Relaxed point defects in MgHg3S4 (P-43m)

Each is one defect in a periodic cell, named by the atoms that it adds and removes. Nearby atoms may have rearranged, and its site needn't be the most stable one. Unless it was free, the lattice is the bulk crystal's, which may come from another functional.

One interstitial Fe atom (FeHg18Mg6S24, charge -1, atomic moments summing to 2.9 μB), relaxed in r2SCAN+rVV10:
49
Lattice="-5.8302 -5.8302 5.8302 -5.8302 5.8302 5.8302 -5.8302 0 -11.6603" pbc="T T T"
S -7.225 1.445 -7.345
S -10.22 -1.327 -7.24
S -10.223 4.37 -7.247
Mg -5.76 0.203 -5.861
Mg -11.638 0.041 -5.795
Hg -8.773 2.766 -5.805
Hg -8.684 -2.522 -5.664
S -10.526 -4.527 -4.633
S -12.992 -1.485 -4.479
S -7.029 -1.081 -4.323
S -10.3 1.431 -4.31
Hg -14.504 -0.128 -2.984
Hg -11.526 -2.884 -2.899
Hg -3.307 -0.054 -2.914
Hg -8.625 0.139 -2.853
Hg -11.744 2.941 -2.796
S -4.713 -1.575 -1.579
S -10.003 -1.51 -1.472
S -13.045 1.192 -1.376
S -7.128 1.566 -1.389
S -10.278 4.387 -1.293
Mg -11.393 -0.101 -0.098
Mg -5.767 0 -0.066
Hg -8.429 -2.839 0.145
Hg -8.6 2.985 0.13
Fe -14.229 0.718 0.678
S -13.08 -1.362 1.181
S -10.026 1.306 1.338
S -10.222 -4.194 1.376
S -4.419 1.451 1.373
S -7.048 -1.314 1.559
S -7.249 4.515 1.58
Hg -12.439 2.078 2.094
Hg -2.892 0.036 2.812
Hg -11.663 -2.696 2.886
Hg -5.857 2.872 2.929
Hg -5.758 -3.014 3.029
Hg -8.654 0.053 3.021
Hg -14.667 0.088 3.204
S -7.357 -4.519 4.294
S -10.205 -1.361 4.486
S -7.231 1.487 4.547
S -12.933 1.372 4.661
Hg -8.97 3.054 5.695
Mg -6.015 5.664 5.687
Hg -8.675 -2.963 5.764
Mg -11.574 -0.027 6.011
S -7.318 4.305 7.235
S -10.137 1.419 7.322

One interstitial Fe atom (FeHg18Mg6S24, charge +1, atomic moments summing to 2.9 μB), relaxed in r2SCAN+rVV10:
49
Lattice="-5.8302 -5.8302 5.8302 -5.8302 5.8302 5.8302 -5.8302 0 -11.6603" pbc="T T T"
S -7.179 1.401 -7.307
Hg -8.748 -2.575 -5.811
Mg -5.794 0.058 -5.819
Hg -8.749 2.668 -5.81
S -10.374 -4.604 -4.322
S -7.204 -1.267 -4.348
S -10.304 1.388 -4.303
Hg -11.684 -2.732 -2.874
Hg -3.01 0.015 -2.912
Hg -11.596 3.122 -2.941
Hg -8.727 0.081 -2.772
S -10.121 -1.495 -1.37
S -4.48 -1.398 -1.41
S -12.937 1.254 -1.445
S -7.159 1.501 -1.416
S -15.955 -1.346 -1.268
S -10.228 4.343 -1.254
Mg -11.524 -0.096 0.028
Mg -0.144 -0.098 0.029
Mg -5.83 0.039 0.024
Fe -14.568 0.703 0.027
Hg -8.59 -2.973 0.091
Hg -8.636 2.827 0.139
S -13.201 -1.349 1.322
S -10.26 -4.34 1.422
S -1.549 -1.501 1.422
S -7.173 -1.403 1.457
S -10.213 1.365 1.461
S -4.491 1.494 1.461
S -7.246 4.471 1.471
Hg -11.669 -2.763 2.848
Hg -2.921 0.087 2.832
Hg -11.664 2.917 2.829
Hg -5.805 -2.922 3.036
Hg -8.634 0.008 2.963
Hg -5.803 3.065 3.019
Hg -14.597 -0.038 3.127
S -7.266 -4.456 4.423
S -10.241 -1.355 4.408
S -4.46 -1.262 4.398
S -13.004 1.41 4.408
S -7.218 1.493 4.454
Hg -8.849 -2.995 5.74
Hg -8.899 2.847 5.773
Mg -11.659 -0.01 5.858
Mg -5.874 0.053 5.874
S -7.265 -1.487 7.146
S -10.299 1.398 7.303
Hg -8.699 -0.029 8.613

One interstitial Fe atom (FeHg18Mg6S24, charge +3, atomic moments summing to 4.5 μB), relaxed in r2SCAN+rVV10:
49
Lattice="-5.8302 -5.8302 5.8302 -5.8302 5.8302 5.8302 -5.8302 0 -11.6603" pbc="T T T"
S -7.245 1.346 -7.303
Hg -8.743 -2.53 -5.809
Mg -11.643 0.042 -5.811
Mg -5.843 0.045 -5.793
Hg -8.743 2.663 -5.81
S -10.133 -4.48 -4.496
S -12.996 -1.453 -4.437
S -7.147 -1.396 -4.336
S -10.239 1.348 -4.309
Hg -11.519 3.095 -3.106
Hg -3.007 0.017 -2.895
Hg -8.606 -0.003 -2.829
Hg -11.786 -2.74 -2.674
Hg -5.583 2.741 -2.716
S -10.156 -1.404 -1.392
S -4.498 -1.366 -1.425
S -15.961 -1.282 -1.267
S -13.182 1.349 -1.279
S -7.255 1.506 -1.349
S -10.32 4.379 -1.337
Fe -14.572 0.045 0.028
Mg -11.497 0.034 0.016
Mg -0.159 0.035 0.042
Mg -5.828 0.06 0.026
Hg -8.634 -2.828 0.089
Hg -8.706 3.019 0.095
S -13.186 -1.285 1.322
S -10.233 -4.347 1.357
S -1.5 -1.408 1.446
S -10.149 1.426 1.435
S -4.396 1.51 1.392
S -7.155 -1.37 1.475
S -7.225 4.521 1.487
Hg -6.071 2.73 2.762
Hg -5.895 -3.022 2.949
Hg -8.65 0.014 2.937
Hg -3.051 0 2.874
Hg -11.583 2.812 2.927
Hg -14.593 0.003 3.21
S -7.331 -4.408 4.442
S -4.51 -1.393 4.385
S -10.259 -1.306 4.397
S -13.053 1.458 4.467
S -7.25 1.476 4.522
Hg -8.768 -2.809 5.773
Hg -8.843 3.003 5.779
Mg -11.656 0.036 5.86
S -10.251 1.46 7.243
Hg -8.718 0.003 8.506
